Relaxed structures from a DFT study of one Mo atom on free-standing monolayer h-BN with a single B vacancy

They can include metastable forms and reference structures, such as a clean host or a free molecule. Learned potentials proposed many of the starting structures, and made any amorphous part.

A slab (B35MoN36, net moment 1 μB), relaxed in r2SCAN+rVV10:
72
Lattice="14.9964 0 0 -7.4982 12.9873 0 0 0 14" pbc="T T F"
B -1.252 6.494 6.036
B 1.249 6.494 6.033
N -1.252 7.937 5.991
N 1.248 7.936 5.988
B -2.502 8.657 6.036
B -0.002 8.658 5.982
B 2.498 8.657 6.031
N -0.002 10.102 5.987
B -1.251 10.824 6.032
B 1.247 10.824 6.03
B 7.496 0.002 6.072
N 7.496 1.445 6.11
N 6.247 3.608 6.147
N 8.746 3.608 6.149
B 7.496 4.329 6.139
N -2.504 5.774 6.072
N -0.002 5.774 6.068
N 2.5 5.774 6.068
N 4.998 5.772 6.112
N 7.496 5.772 6.149
N 9.995 5.772 6.117
B 3.749 6.493 6.074
B 11.244 6.493 6.079
N -3.751 7.934 6.072
N 3.747 7.934 6.066
N -2.5 10.101 6.067
N 2.496 10.101 6.063
N -1.249 12.267 6.066
N 1.245 12.267 6.065
B 5.006 0.001 6.183
B 9.987 0.001 6.181
N 4.995 1.444 6.221
N 9.998 1.444 6.221
B 6.245 2.165 6.151
B 8.748 2.166 6.151
N 3.747 3.606 6.222
N 11.246 3.606 6.225
B -0.002 4.339 6.221
B 2.503 4.337 6.184
B 4.997 4.327 6.151
B 9.996 4.327 6.155
B 12.49 4.337 6.187
B 6.248 6.495 6.153
B 8.745 6.495 6.155
N 6.248 7.938 6.222
N 8.744 7.938 6.226
B 4.993 8.65 6.182
B 10 8.65 6.187
B -3.743 10.818 6.221
B 3.739 10.818 6.216
B 3.744 2.163 6.334
B 11.249 2.163 6.335
N -1.26 3.629 6.297
N 1.257 3.629 6.296
B 7.496 8.663 6.336
N -4.987 10.083 6.297
N 4.984 10.083 6.292
N -3.728 12.263 6.295
N 3.725 12.263 6.292
N 2.503 1.446 6.582
N 12.49 1.446 6.582
B -1.263 2.221 6.623
B 1.259 2.221 6.623
N 7.496 10.096 6.581
B -6.207 10.785 6.622
B 6.203 10.785 6.62
B -4.946 12.969 6.622
B 4.942 12.969 6.62
N -0.002 1.646 6.99
N -6.075 12.165 6.989
N 6.07 12.164 6.988
Mo 14.993 -0.001 8.019

A slab (B35N36, net moment 1 μB), relaxed in r2SCAN+rVV10:
71
Lattice="14.9964 0 0 -7.4982 12.9873 0 0 0 14" pbc="T T F"
B 2.497 0.034 6.939
B 4.998 0.006 6.914
B 7.496 0 6.914
B 9.993 0 6.938
N 5.006 1.447 6.906
N 7.501 1.442 6.906
N 9.997 1.442 6.923
N 2.519 1.462 6.936
B 3.764 2.177 6.916
B 6.254 2.166 6.901
B 8.749 2.163 6.908
B 11.244 2.166 6.931
N 3.757 3.616 6.915
N 6.253 3.608 6.896
N 8.75 3.606 6.899
N 11.248 3.607 6.922
B -2.502 4.332 6.936
B 2.509 4.341 6.929
B 5.005 4.332 6.904
B 7.502 4.327 6.896
B 9.999 4.327 6.907
N -2.5 5.775 6.922
N -0.002 5.78 6.93
N 2.5 5.779 6.918
N 4.999 5.771 6.905
N 7.5 5.768 6.896
N 9.999 5.769 6.904
B -1.252 6.498 6.924
B 1.248 6.498 6.923
B 3.749 6.493 6.913
B 6.249 6.486 6.904
B 8.749 6.487 6.901
B 11.245 6.494 6.912
N -3.753 7.939 6.912
N -1.255 7.94 6.918
N 1.244 7.939 6.92
N 3.743 7.932 6.92
N 6.245 7.925 6.917
N 8.747 7.928 6.906
B 4.993 8.643 6.932
B 7.495 8.638 6.917
B -2.504 8.661 6.916
B -0.005 8.661 6.92
B 2.494 8.657 6.924
B 9.991 8.655 6.914
N -5.003 10.101 6.925
N -2.505 10.104 6.918
N -0.006 10.103 6.92
N 2.491 10.098 6.933
N 7.491 10.073 6.938
B -3.756 10.826 6.923
B -1.255 10.824 6.918
B 1.244 10.822 6.926
B 8.717 10.807 6.94
N -6.157 12.212 6.948
N -3.751 12.268 6.925
N -1.254 12.267 6.914
N 1.246 12.264 6.925
B 12.492 0.013 6.998
N 12.492 1.446 6.961
B 1.284 2.182 6.988
B 13.732 2.162 6.997
N -1.248 3.618 6.962
N 1.259 3.632 6.957
B 0.002 4.338 6.953
N 4.982 10.08 6.96
B 3.742 10.816 6.956
B 6.25 10.783 6.99
N 3.74 12.258 6.965
N 0.021 1.595 7.104
N 6.128 12.171 7.104
